Relaxed surfaces of AgPd2Si3Sb2P6 (I-42m)

Miller indices refer to the conventional cell with roughly a = 10.1 Å, c = 10.2 Å. A slab's termination, or an adsorbate's site, needn't be the most stable one. Unless it was free, the lattice is the bulk crystal's, which may come from another functional.

A (001) slab (6 Ag, 36 P, 12 Pd, 12 Sb and 18 Si atoms), relaxed in PBEsol with the first 37 atoms held:
84
Lattice="10.1248 0 0 0 10.1248 0 0 0 29.1309" pbc="T T F"
P 8.873 1.252 11.749
P 3.827 1.388 11.667
P 1.388 3.827 11.667
P 8.736 6.298 11.667
P 6.298 8.736 11.667
P 1.252 8.873 11.749
Sb 7.09 3.035 12.349
Ag 5.062 5.062 12.291
Sb 3.035 7.09 12.349
Si 5.062 0 12.947
Si 0 5.062 12.947
Sb 2.027 2.027 13.545
Sb 8.098 8.098 13.545
Ag 0 0 13.604
P 3.81 3.81 14.146
P 6.315 6.315 14.146
P 6.451 1.235 14.228
P 8.889 3.674 14.228
P 1.235 6.451 14.228
P 3.674 8.889 14.228
Pd 2.138 0 15.493
Pd 7.987 0 15.493
Pd 0 2.138 15.493
Si 5.062 2.501 15.493
Si 2.501 5.062 15.493
Si 7.624 5.062 15.493
Si 5.062 7.624 15.493
Pd 0 7.987 15.493
P 3.674 1.235 16.758
P 1.235 3.674 16.758
P 6.315 3.81 16.84
P 3.81 6.315 16.84
P 8.889 6.451 16.758
P 6.451 8.889 16.758
Ag 0 0 17.382
Sb 8.098 2.027 17.44
Sb 2.027 8.098 17.44
Sb 8.071 2.054 7.446
Sb 1.997 8.128 7.437
Si 4.719 0.43 7.73
Si 9.695 5.406 7.73
Ag 10.102 0.023 7.775
Sb 3.392 2.856 8.259
Sb 7.269 6.733 8.259
Ag 5.043 5.082 8.818
P 6.302 1.335 9.124
P 1.447 1.425 9.065
P 8.79 3.823 9.124
P 1.283 6.266 9.056
P 8.7 8.678 9.065
P 3.859 8.842 9.056
Si 0.032 2.578 10.397
Pd 5.116 2.872 10.437
Pd 7.252 5.009 10.437
Pd 2.848 5.113 10.417
Pd 5.012 7.277 10.417
Si 0.008 7.542 10.393
Si 2.582 10.117 10.393
Si 7.547 10.092 10.397
Si 5.062 0.001 18.123
Si -0.001 5.063 18.123
Sb 3.035 3.036 18.516
Ag 5.061 5.064 18.548
Sb 7.089 7.09 18.516
P 1.268 1.268 19.007
P 8.857 8.856 19.007
P 6.338 1.328 19.466
P 8.797 3.787 19.466
P 1.327 6.334 19.47
P 3.791 8.798 19.47
Pd 4.914 2.978 20.375
Pd 2.978 4.912 20.379
Pd 7.146 5.211 20.375
Pd 5.212 7.147 20.379
Si 2.432 0.191 20.575
Si 0.191 2.43 20.575
Si 9.934 7.693 20.575
Si 7.695 9.934 20.575
P 3.421 1.881 21.805
P 1.875 3.423 21.808
P 8.244 6.704 21.805
P 6.702 8.25 21.808
P 9.323 0.802 21.899
P 0.803 9.322 21.9

A (001) slab (6 Ag, 36 P, 12 Pd, 12 Sb and 18 Si atoms), relaxed in PBEsol:
84
Lattice="10.1248 0 0 0 10.1248 0 0 0 29.6729" pbc="T T F"
Sb 1.409 2.549 7.599
Sb 8.716 7.576 7.599
Si 0 5.062 7.659
P 3.643 3.689 8.227
P 6.482 6.436 8.227
Ag 0 0 8.268
P 8.632 3.612 8.457
P 1.493 6.513 8.457
P 5.963 0.631 8.666
P 4.161 9.493 8.666
Si 4.902 2.416 9.619
Si 5.223 7.709 9.619
Si 2.6 5.038 9.704
Si 7.525 5.087 9.704
Pd 10.038 2.259 9.823
Pd 0.087 7.866 9.823
Pd 7.889 0.051 9.861
Pd 2.235 10.073 9.861
P 1.291 3.726 11.046
P 6.147 3.796 10.964
P 3.978 6.329 10.964
P 8.833 6.399 11.046
P 3.625 1.271 11.098
P 6.5 8.854 11.098
Ag 0 0 11.616
Sb 8.009 2.12 11.602
Sb 2.116 8.005 11.602
Si 5.062 0 12.297
Si 0 5.062 12.306
Sb 3.004 3.051 12.925
Ag 5.062 5.062 12.926
Sb 7.121 7.074 12.925
P 1.246 1.242 13.483
P 8.879 8.883 13.483
P 6.299 1.392 13.573
P 8.739 3.813 13.572
P 1.386 6.312 13.572
P 3.825 8.733 13.573
Si 2.554 0 14.836
Si 7.57 0 14.836
Si 0 2.534 14.836
Pd 5.062 2.918 14.836
Pd 2.929 5.062 14.836
Pd 7.196 5.062 14.836
Pd 5.062 7.207 14.836
Si 0 7.59 14.836
P 3.825 1.392 16.099
P 1.386 3.813 16.101
P 8.739 6.312 16.101
P 6.299 8.733 16.099
P 8.879 1.242 16.19
P 1.246 8.883 16.19
Sb 7.121 3.051 16.748
Ag 5.062 5.062 16.747
Sb 3.004 7.074 16.748
Si 5.062 0 17.376
Si 0 5.062 17.367
Ag 0 0 18.057
Sb 2.116 2.12 18.071
Sb 8.009 8.005 18.071
P 6.5 1.271 18.575
P 8.833 3.726 18.627
P 1.291 6.399 18.627
P 3.625 8.854 18.575
P 3.978 3.796 18.709
P 6.147 6.329 18.709
Pd 2.235 0.051 19.812
Pd 7.889 10.073 19.812
Pd 0.087 2.259 19.85
Pd 10.038 7.866 19.85
Si 7.525 5.038 19.969
Si 2.6 5.087 19.969
Si 5.223 2.416 20.053
Si 4.902 7.709 20.053
P 4.161 0.631 21.007
P 5.963 9.493 21.007
P 1.493 3.612 21.216
P 8.632 6.513 21.216
Ag 0 0 21.405
P 6.482 3.689 21.445
P 3.643 6.436 21.445
Si 0 5.062 22.014
Sb 8.716 2.549 22.074
Sb 1.409 7.576 22.074

A (110) slab (4 Ag, 24 P, 8 Pd, 8 Sb and 12 Si atoms), relaxed in PBEsol with the first 25 atoms held:
56
Lattice="8.7849 0 0 -2.8843 8.2979 0 0 0 27.207" pbc="T T F"
Si 4.392 0 10.78
Si -1.442 4.149 10.78
P 3.622 2.119 10.888
P 0.812 4.117 10.888
Sb 4.079 5.736 11.493
Si 7.309 1.05 12.548
Si -1.408 7.248 12.548
P 0.781 1.098 12.588
P 6.513 3.168 12.635
P 0.854 7.192 12.635
Pd 4.182 3.273 12.848
Pd 1.718 5.025 12.848
Sb 4.158 0.901 14.359
Ag 1.856 2.609 14.359
Sb -0.515 4.223 14.359
Ag 4.045 5.688 14.359
P 6.563 6.174 14.359
P 3.677 8.226 14.359
Pd 4.182 3.273 15.871
Pd 1.718 5.025 15.871
P 0.781 1.098 16.13
P 6.513 3.168 16.084
P 0.854 7.192 16.084
Si 7.309 1.05 16.171
Si -1.408 7.248 16.171
P 3.902 2.165 6.949
P 0.764 4.397 6.949
Sb 5.438 0.152 7.243
Sb -1.642 5.187 7.243
Ag 1.446 2.034 7.364
Ag 4.87 6.849 7.853
Pd 7.516 1.074 8.833
Pd -1.454 7.452 8.833
Si 4.395 3.011 8.919
P 6.647 3.217 8.872
Si 1.401 5.14 8.919
P 0.856 7.334 8.872
P 3.644 5.125 9.017
Sb 1.104 1.552 10.06
P 6.588 6.272 10.697
P 3.761 8.282 10.697
Sb 4.022 5.656 17.354
P 3.725 2.101 17.795
P 0.762 4.208 17.795
Si 7.287 4.087 18.015
P 6.537 6.216 18.011
Si 1.468 8.225 18.015
P 3.725 8.215 18.011
Sb 1.257 1.768 18.602
Pd 7.737 1.107 19.555
Si 4.544 3.119 19.597
Si 1.455 5.316 19.597
Pd -1.494 7.671 19.555
P 3.679 5.174 19.905
P 6.743 3.162 19.978
P 0.773 7.407 19.978

A (100) slab (6 Ag, 36 P, 12 Pd, 12 Sb and 18 Si atoms), relaxed in PBEsol with the first 37 atoms held:
84
Lattice="10.1819 0 0 0 10.1248 0 0 0 28.9485" pbc="T T F"
P 6.438 1.252 11.488
P 8.917 3.674 11.471
P 1.265 6.451 11.471
P 3.744 8.873 11.488
P 3.826 3.827 11.624
P 6.356 6.298 11.624
Sb 1.947 2.027 12.262
Sb 8.234 8.098 12.262
Pd 0 0 12.373
Si 0 5.062 12.736
Si 5.091 0 12.797
Pd 5.091 5.062 13.16
Sb 7.038 3.035 13.271
Sb 3.144 7.09 13.271
P 8.917 1.235 13.909
P 1.265 8.889 13.909
P 1.347 3.81 14.045
P 8.835 6.315 14.045
P 3.826 1.388 14.062
P 6.356 8.736 14.062
Si 2.545 0 15.298
Si 7.636 0 15.298
Si 0 2.501 15.298
Pd 5.091 2.925 15.298
Ag 3.202 5.062 15.298
Ag 6.98 5.062 15.298
Pd 5.091 7.2 15.298
Si 0 7.624 15.298
P 6.356 1.388 16.533
P 3.826 8.736 16.533
P 8.835 3.81 16.55
P 1.347 6.315 16.55
P 1.265 1.235 16.686
P 8.917 8.889 16.686
Sb 3.144 3.035 17.325
Sb 7.038 7.09 17.325
Pd 5.091 5.062 17.436
Sb 3.24 3.199 7.391
Sb 6.942 6.926 7.391
Si 5.091 0 7.461
Si 0 5.062 7.543
Pd 5.091 5.062 7.949
Sb 8.843 2.288 7.982
Sb 1.339 7.837 7.982
Pd 0 0 8.432
P 6.578 3.546 8.824
P 3.604 6.579 8.824
P 3.78 1.201 8.9
P 6.402 8.924 8.9
P 1.29 3.784 8.968
P 8.892 6.341 8.968
Ag 8.198 0.087 10.211
Pd 0.089 2.201 10.25
Si 5.072 2.501 10.197
Si 7.609 5.014 10.224
Si 2.573 5.111 10.224
Si 5.11 7.624 10.197
Pd 10.093 7.924 10.25
Ag 1.984 10.038 10.211
Si 5.091 0 17.876
Si 0 5.062 17.939
Pd 0 0 18.194
Sb 8.219 2.009 18.242
Sb 1.963 8.116 18.242
P 6.448 3.839 18.762
P 3.734 6.286 18.762
P 3.854 1.343 19.241
P 6.328 8.782 19.241
P 1.272 3.706 19.271
P 8.91 6.419 19.271
Pd 10.053 2.073 20.148
Pd 0.129 8.052 20.148
Ag 1.901 0.048 20.285
Si 5.399 2.674 20.34
Si 4.783 7.451 20.34
Ag 8.281 10.077 20.285
Si 7.554 4.911 20.368
Si 2.628 5.213 20.368
P 7.077 1.736 21.636
P 8.613 3.265 21.571
P 1.568 6.86 21.571
P 3.105 8.388 21.636
P 4.31 4.243 21.665
P 5.872 5.882 21.665

A (111) slab (8 Ag, 48 P, 16 Pd, 16 Sb and 24 Si atoms), relaxed in PBEsol with the first 56 atoms held:
112
Lattice="14.3591 0 0 7.2199 12.412 0 0 0 24.9368" pbc="T T F"
P 8.873 3.114 10.128
P 7.154 6.104 10.128
P 5.408 3.11 10.163
P 10.821 6.224 10.194
P 17.847 6.26 10.172
P 14.385 12.279 10.172
P 12.625 3.008 10.279
P 16.091 3.039 10.264
P 8.948 9.401 10.279
P 19.77 9.382 10.305
P 10.717 12.381 10.264
P 18.051 12.372 10.305
Sb 14.408 4.98 10.609
Ag 13.02 7.489 10.576
Sb 11.549 9.95 10.609
Pd 15.867 7.382 10.726
Sb 17.169 9.876 10.714
Pd 14.359 10.003 10.726
Si 10.749 4.093 10.935
Si 8.943 7.234 10.935
Si 5.376 1.002 10.971
Si 8.944 1.015 10.953
Si 3.57 4.143 10.971
Si 5.375 7.221 10.953
Pd 12.811 0.854 11.181
Pd 7.18 10.645 11.181
Ag 1.299 0.747 11.331
Sb 7.091 4.079 11.88
P 14.345 3.997 13.1
P 12.587 7.24 13.091
P 16.053 7.244 13.057
P 14.333 10.234 13.057
P 10.667 10.39 13.1
P 18.001 10.354 13.122
P 5.371 1.1 13.233
P 8.907 1.119 13.207
P 3.652 4.09 13.233
P 10.677 4.098 13.192
P 5.446 7.137 13.207
P 8.911 7.169 13.192
Sb 11.508 1.667 13.537
Sb 7.228 9.109 13.537
Ag 20.199 11.618 13.504
Sb 2.77 1.593 13.642
Pd 14.319 1.721 13.654
Pd 8.687 11.512 13.654
Si 12.556 5.132 13.899
Si 16.124 5.145 13.881
Si 17.929 8.223 13.864
Si 10.749 8.273 13.899
Si 12.554 11.351 13.881
Si 16.122 11.363 13.864
Pd 7.139 2.362 14.109
Pd 5.632 4.983 14.109
Ag 8.479 4.877 14.259
Sb 14.27 8.208 14.809
P 3.643 2.095 7.121
P 17.849 8.306 7.142
P 16.154 11.252 7.142
P 14.332 1.979 7.227
P 12.711 5.23 7.199
P 15.981 5.21 7.177
P 10.912 8.358 7.199
P 12.539 11.194 7.177
P 8.917 11.394 7.227
P 19.756 11.364 7.201
P 10.607 2.138 7.338
P 7.181 8.093 7.338
Sb 7.152 0.578 7.7
Ag 5.758 3.312 7.739
Sb 4.096 5.892 7.7
Sb 10.218 5.877 7.738
Pd 8.74 3.362 7.922
Pd 7.301 5.864 7.922
Si 3.596 0.013 7.978
Si 1.82 3.102 7.978
Si 12.546 3.132 8.014
Si 19.686 9.238 8.023
Si 9.016 9.269 8.014
Si 17.884 12.372 8.023
Pd 14.366 6.444 8.375
Ag 15.718 9.041 8.35
Pd 12.794 9.178 8.375
Sb 21.47 12.349 8.823
P 14.333 2.106 15.949
P 9.027 11.33 15.949
P 19.754 11.362 15.977
P 3.509 2.018 16.106
P 10.7 2.091 16.081
P 7.188 8.198 16.081
P 18.051 8.17 16.142
P 16.138 11.495 16.142
Ag 5.673 3.263 16.234
P 12.375 5.15 16.181
P 16.211 5.166 16.159
P 10.674 8.107 16.181
P 12.617 11.415 16.159
Pd 8.675 3.218 16.32
Pd 7.143 5.88 16.32
Sb 7.223 0.948 16.639
Sb 4.452 5.767 16.639
Pd 14.288 6.394 16.611
Pd 12.711 9.136 16.611
Ag 15.895 9.143 16.759
Sb 9.802 5.638 16.926
Si 10.813 0.034 16.994
Si 12.542 3.027 16.979
Si 5.467 9.33 16.994
Si 8.923 9.32 16.979
Si 16.085 3.051 17.053
Si 10.725 12.37 17.053
Sb 21.576 12.41 17.48

A (211) slab (6 Ag, 36 P, 12 Pd, 12 Sb and 18 Si atoms), relaxed in PBEsol with the first 33 atoms held:
84
Lattice="8.7849 0 0 0.066 14.359 0 0 0 27.5823" pbc="T T F"
Sb 1.129 9.944 11.411
Pd 1.232 7.134 11.465
P 3.562 7.149 11.701
P 3.611 3.481 11.822
P 3.622 10.815 11.858
Pd 1.718 14.311 12.108
P 6.646 8.843 12.743
P 6.497 1.702 12.845
Si 4.358 5.356 12.833
P 6.615 5.377 12.774
Si 4.392 8.924 12.821
P 6.513 12.595 12.849
Pd 4.182 12.792 12.981
Ag 3.979 1.281 13.087
P 0.672 7.11 13.739
Sb 8.204 0.011 13.818
P 0.788 3.444 13.833
Si 7.309 10.716 13.83
P 0.781 10.777 13.841
Si 7.311 3.536 13.88
Ag 1.856 12.971 14.623
Pd 1.652 1.46 14.729
Sb 6.963 7.059 14.716
Si 1.442 5.328 14.889
Si 1.476 8.896 14.877
P 3.696 5.354 14.999
P 3.739 8.89 14.98
Sb 4.013 2.751 15.549
Sb 4.158 11.489 15.475
Pd 4.182 14.3 15.602
P 6.513 14.315 15.839
P 6.507 3.622 15.995
P 6.561 10.647 15.959
P 1.066 14.307 7.306
Sb 7.375 2.652 7.41
Sb 7.317 11.716 7.397
P 0.954 3.685 7.634
P 0.818 10.633 7.612
Pd 7.607 14.357 7.787
P 3.698 8.929 8.444
P 3.627 5.353 8.455
Si 1.535 1.748 8.584
Si 1.532 12.49 8.589
P 3.805 12.537 8.619
P 3.795 1.671 8.665
Ag 1.25 8.53 8.996
Pd 1.373 5.53 9.075
P 6.652 3.671 9.648
Sb 5.115 7.194 9.625
Si 4.361 3.605 9.672
Si 4.374 10.649 9.702
P 6.662 10.623 9.661
P 6.51 14.325 9.745
Ag 7.654 5.862 10.446
Sb 4.029 14.224 10.524
Pd 7.607 8.682 10.603
Si 7.32 1.802 10.735
Si 7.355 12.484 10.745
P 0.796 1.676 10.767
P 0.828 12.553 10.794
Sb 1.197 4.267 11.337
Pd 4.721 7.114 16.012
P 0.727 1.715 16.861
Pd 7.136 5.638 16.91
P 0.784 12.515 16.875
Si 7.251 1.719 17.031
P 0.674 5.341 17.038
P 0.652 8.901 17.023
Si 7.311 12.54 17.037
Ag 6.958 8.476 17.171
P 3.594 14.212 17.892
P 3.441 3.491 18.031
P 3.466 10.56 18.034
Ag 4.543 5.645 18.216
Si 1.177 3.446 18.276
Sb 2.049 7.171 18.347
Pd 4.278 8.462 18.262
Si 1.223 10.762 18.264
Si 4.619 1.678 18.526
Si 4.637 12.355 18.564
Sb 0.985 14.275 18.73
Pd 7.082 14.198 19.024
P 6.694 11.888 19.142
P 6.652 2.154 19.177

A (112) slab (6 Ag, 36 P, 12 Pd, 12 Sb and 18 Si atoms), relaxed in PBEsol with the first 31 atoms held:
84
Lattice="8.7849 0 0 0 14.3187 0 0 0 26.4091" pbc="T T F"
Sb 7.59 4.293 10.911
Sb 7.59 10.026 10.911
P 5.106 7.159 11.349
P 5.096 3.472 11.443
P 5.096 10.847 11.443
Ag 6.863 0 11.934
Si 4.292 5.348 12.423
P 2.03 5.435 12.367
P 2.03 8.884 12.367
Si 4.292 8.971 12.423
P 2.206 1.724 12.492
P 2.206 12.594 12.492
Pd 4.537 1.512 12.597
Pd 4.537 12.807 12.597
P 7.907 3.472 13.441
P 7.992 7.159 13.402
P 7.907 10.847 13.441
Sb 0.449 0 13.547
Si 1.376 3.58 13.473
Si 1.376 10.739 13.473
Pd 7.001 1.512 14.349
Pd 7.001 12.807 14.349
Sb 1.611 7.159 14.374
Si 7.245 5.348 14.523
Si 7.245 8.971 14.523
P 4.988 5.388 14.571
P 4.988 8.93 14.571
Ag 4.674 0 15.012
Sb 4.64 2.867 15.06
Sb 4.64 11.452 15.06
P 2.156 0 15.498
P 8.655 0 7.623
P 0.535 3.532 7.62
P 0.535 10.787 7.62
P 5.184 5.303 8.029
P 5.184 9.015 8.029
P 5.341 1.743 8.19
P 5.341 12.576 8.19
Pd 7.47 4.726 8.338
Ag 8.671 7.159 8.342
Pd 7.47 9.593 8.338
Si 7.663 1.963 8.434
Si 7.663 12.355 8.434
P 1.761 0 8.959
Si 4.452 3.585 9.204
Sb 3.765 7.159 9.156
Si 4.452 10.734 9.204
P 2.033 3.615 9.315
P 2.033 10.703 9.315
Sb 4.676 0 10.014
Pd 1.266 5.625 10.187
Pd 1.266 8.694 10.187
Si 1.379 1.754 10.402
Si 1.379 12.565 10.402
P 7.968 1.802 10.638
P 7.968 12.517 10.638
Ag 7.668 7.159 10.925
P 2.147 3.64 15.58
P 2.147 10.679 15.58
Ag 3.976 7.159 15.882
P 7.872 1.752 16.504
P 7.872 12.567 16.504
Si 1.364 1.777 16.641
Pd 1.419 5.575 16.614
Pd 1.419 8.743 16.614
Si 1.364 12.542 16.641
P 7.853 5.534 16.68
P 7.853 8.785 16.68
P 4.86 0 17.574
P 5.104 3.593 17.715
Si 7.425 3.597 17.746
P 5.104 10.725 17.715
Si 7.425 10.721 17.746
Pd 3.948 5.531 18
Pd 3.948 8.787 18
Sb 6.105 7.159 18.052
Sb 7.325 0 18.369
P 1.979 1.873 18.789
Ag 1.915 7.159 18.79
P 1.979 12.445 18.789
Si 4.304 1.817 18.854
Si 4.304 12.502 18.854
Sb 1.156 4.301 18.997
Sb 1.156 10.018 18.997

A (312) slab (8 Ag, 48 P, 16 Pd, 16 Sb and 24 Si atoms), relaxed in PBEsol with the first 45 atoms held:
112
Lattice="8.7849 0 0 3.0163 21.9191 0 0 0 25.1132" pbc="T T F"
Pd 10.017 9.678 10.493
Ag 4.045 18.338 10.481
P 3.562 9.738 10.723
Si 7.311 4.234 10.801
P 6.513 15.303 10.822
P 9.639 20.602 10.805
Si 7.377 20.702 10.834
P 0.788 4.248 10.904
Sb 1.208 6.894 10.899
Pd 4.182 15.521 10.915
Sb 4.013 2.4 10.99
P 6.646 11.598 11.426
Sb 8.27 17.228 11.438
Si 7.277 0.733 11.487
P 3.611 6.158 11.534
Si 4.392 11.692 11.487
P 0.746 0.779 11.589
P 6.615 8.2 12.111
Si 7.309 13.642 12.14
P 9.565 13.705 12.139
Pd 10.503 18.823 12.059
Si 4.358 8.191 12.173
Pd 1.652 2.747 12.48
Ag 10.64 16.006 12.493
Sb 4.079 20.246 12.621
P 9.457 10.084 12.731
P 6.497 4.604 12.874
P 6.573 21.185 12.895
Ag 3.979 4.237 13.192
Pd 4.182 17.496 13.204
P 6.513 17.556 13.433
P 6.447 1.202 13.532
P 9.573 6.501 13.515
Si 7.311 6.601 13.544
Si 10.261 12.052 13.511
Pd 4.116 1.42 13.625
P 3.739 12.067 13.614
Sb 4.158 14.712 13.609
Sb 6.963 10.218 13.7
Sb 8.204 3.127 14.149
P 9.597 19.416 14.136
Si 1.442 8.551 14.197
P 6.561 13.977 14.244
Si 7.343 19.51 14.197
P 3.696 8.597 14.3
P 3.896 11.182 7.07
Sb 7.417 4.391 7.365
P 0.957 5.489 7.362
P 6.696 16.294 7.419
P 9.874 18.527 7.63
P 1.016 1.863 7.808
P 3.65 7.431 7.843
Ag 1.841 10.347 7.997
Pd 7.52 1.863 8.14
P 6.758 12.698 8.207
Si 4.549 13.043 8.202
Sb 4.197 15.873 8.218
Pd 1.376 7.564 8.422
Sb 10.342 20.97 8.362
Si 7.987 17.837 8.502
Sb 5.12 9.514 8.61
P 9.674 14.837 8.708
P 3.898 20.213 8.739
P 3.781 3.822 8.815
Si 1.529 3.852 8.756
Si 7.465 14.72 8.804
Si 1.451 0.33 9.436
P 3.721 0.401 9.391
Si 4.364 5.928 9.389
P 6.659 5.873 9.357
Pd 7.642 10.977 9.456
Pd 10.15 16.987 9.495
Ag 7.634 8.176 9.743
Sb 9.916 12.511 9.83
P 6.45 2.288 10.088
P 6.609 18.711 10.095
P 3.601 13.357 10.239
P 9.589 15.987 14.768
P 3.745 21.515 14.849
Si 10.285 21.473 14.85
Pd 1.679 4.84 14.916
Si 7.338 16.066 14.969
Pd 4.731 10.437 15.105
Ag 1.799 1.898 15.212
Sb 4.156 6.067 15.408
P 3.752 18.096 15.444
P 6.64 6.912 15.679
P 9.837 12.415 15.733
Pd 4.184 3.382 15.769
Pd 4.951 12.94 15.823
Ag 7.461 11.918 15.907
Pd 7.254 9.081 16.033
Si 7.118 4.752 16.189
P 3.538 14.703 16.211
Sb 9.901 18.01 16.307
P 6.639 20.055 16.259
Sb 4.176 0.756 16.362
P 9.52 8.612 16.368
Si 10.056 14.58 16.515
Si 4.843 16.493 16.53
Si 4.335 20.037 16.484
Si 1.605 6.518 16.723
P 6.603 0.057 16.931
Si 7.342 2.177 16.879
Pd 7.218 17.916 16.92
P 9.196 4.628 16.994
Ag 3.288 9.068 17.095
P 6.794 15.65 17.138
Sb 3.111 11.721 17.185
P 0.7 2.53 17.465
P 5.749 3.628 17.507
P 3.539 6.738 17.763

A (001) slab (12 Ag, 72 P, 24 Pd, 24 Sb and 36 Si atoms), relaxed in PBEsol:
168
Lattice="10.1248 0 0 0 20.2497 0 0 0 29.6729" pbc="T T F"
Sb 3.238 17.42 7.495
Sb 2.821 6.912 7.559
Sb 6.899 3.232 7.914
Sb 6.832 13.451 7.874
Si 0.791 5.4 8.107
P 1.535 3.352 8.188
Si 4.823 19.332 8.18
P 8.714 1.373 8.254
P 1.337 8.894 8.266
P 8.648 11.641 8.254
P 6.865 18.566 8.261
P 1.294 18.883 8.329
P 3.904 1.104 8.405
P 8.913 6.347 8.353
Ag 4.912 15.407 8.44
Ag 4.874 5.149 8.483
P 5.71 9.349 8.62
P 4.402 11.125 8.583
P 9.206 15.843 8.62
P 0.859 14.539 8.654
Si 10.105 2.535 9.574
Si 2.638 10.12 9.639
Si 7.631 20.189 9.6
Pd 7.349 5.164 9.726
Si 10.113 7.719 9.663
Si 7.464 10.341 9.673
Si 9.987 12.778 9.683
Si 0.085 17.576 9.713
Si 2.505 20.196 9.731
Pd 5.043 2.719 9.759
Pd 2.526 4.957 9.796
Pd 5.105 7.459 9.832
Pd 5.053 13.025 9.857
Pd 2.722 15.108 9.921
Pd 7.292 15.176 9.878
Pd 5.245 17.638 9.893
P 8.809 3.824 10.95
P 1.223 11.393 10.893
P 1.154 1.215 11.019
P 6.34 1.239 10.976
P 8.824 9.047 10.962
P 8.985 18.992 10.998
P 1.296 6.458 11.052
P 3.76 8.797 11.095
P 3.739 18.883 11.128
P 6.319 11.595 11.168
P 8.723 13.915 11.186
P 1.387 16.45 11.18
Sb 2.959 2.962 11.542
Ag 5.006 5.094 11.473
Sb 7.155 7.182 11.553
Sb 2.979 13.1 11.639
Ag 5.016 15.283 11.623
Sb 7.202 17.279 11.66
Si 10.123 5.095 12.268
Si 5.054 10.154 12.344
Si 5.067 20.221 12.336
Si 10.122 15.178 12.411
Sb 8.12 2.014 12.797
Sb 2.017 8.117 12.922
Ag 0.004 10.177 12.862
Ag 0.009 20.204 12.931
Sb 8.067 12.187 13.011
Sb 2.053 18.196 13.007
P 6.315 3.807 13.353
P 3.819 6.318 13.405
P 1.263 3.692 13.523
P 8.864 6.469 13.532
P 6.28 13.989 13.542
P 3.695 1.257 13.574
P 6.456 8.875 13.56
P 3.655 11.379 13.611
P 1.267 13.768 13.623
P 3.843 16.417 13.551
P 6.48 18.983 13.606
P 8.884 16.571 13.677
Si 7.587 5.054 14.743
Pd 2.157 0 14.836
Pd 8.01 0 14.836
Pd 0.016 2.14 14.766
Si 5.107 2.533 14.776
Si 2.533 5.082 14.781
Si 5.05 7.594 14.793
Pd 10.113 8.008 14.801
Pd 2.095 10.125 14.836
Pd 7.983 10.125 14.836
Pd 10.113 12.241 14.872
Si 5.05 12.655 14.88
Si 2.533 15.167 14.892
Si 7.587 15.196 14.93
Si 5.107 17.717 14.897
Pd 0.016 18.11 14.907
P 8.884 3.679 15.996
P 1.267 6.481 16.05
P 6.48 1.267 16.067
P 3.843 3.832 16.122
P 6.28 6.261 16.131
P 3.655 8.87 16.062
P 6.456 11.375 16.113
P 8.864 13.78 16.141
P 1.263 16.558 16.15
P 3.695 18.993 16.099
P 3.819 13.932 16.268
P 6.315 16.443 16.32
Ag 0.009 0.045 16.741
Sb 2.053 2.054 16.665
Sb 8.067 8.063 16.662
Ag 0.004 10.072 16.811
Sb 2.017 12.132 16.75
Sb 8.12 18.235 16.876
Si 5.067 0.029 17.337
Si 10.122 5.072 17.262
Si 5.054 10.095 17.329
Si 10.123 15.155 17.405
Sb 7.202 2.971 18.013
Ag 5.016 4.966 18.05
Sb 2.979 7.15 18.034
Sb 7.155 13.068 18.12
Sb 2.959 17.288 18.131
Ag 5.006 15.156 18.2
P 3.739 1.367 18.545
P 1.387 3.8 18.492
P 8.723 6.335 18.487
P 6.319 8.655 18.505
P 3.76 11.453 18.578
P 1.296 13.792 18.621
P 8.985 1.258 18.675
P 8.824 11.203 18.711
P 8.809 16.425 18.723
P 1.154 19.034 18.653
P 6.34 19.01 18.697
P 1.223 8.856 18.779
Pd 5.245 2.612 19.78
Pd 2.722 5.141 19.752
Pd 7.292 5.074 19.795
Pd 5.053 7.224 19.816
Pd 5.105 12.791 19.841
Si 2.505 0.054 19.942
Pd 7.349 15.086 19.946
Pd 2.526 15.292 19.877
Pd 5.043 17.531 19.914
Si 0.085 2.673 19.96
Si 9.987 7.471 19.99
Si 7.464 9.908 20
Si 2.638 10.13 20.033
Si 10.113 12.53 20.01
Si 7.631 0.061 20.073
Si 10.105 17.715 20.098
P 0.859 5.711 21.019
P 9.206 4.407 21.053
P 4.402 9.125 21.09
P 5.71 10.9 21.053
Ag 4.912 4.842 21.233
Ag 4.874 15.1 21.19
P 1.294 1.367 21.344
P 8.913 13.903 21.32
P 3.904 19.145 21.268
P 6.865 1.683 21.411
P 8.648 8.609 21.419
P 1.337 11.356 21.407
P 8.714 18.877 21.419
Si 4.823 0.918 21.493
P 1.535 16.898 21.485
Si 0.791 14.85 21.566
Sb 6.832 6.799 21.799
Sb 6.899 17.018 21.759
Sb 2.821 13.337 22.114
Sb 3.238 2.83 22.178
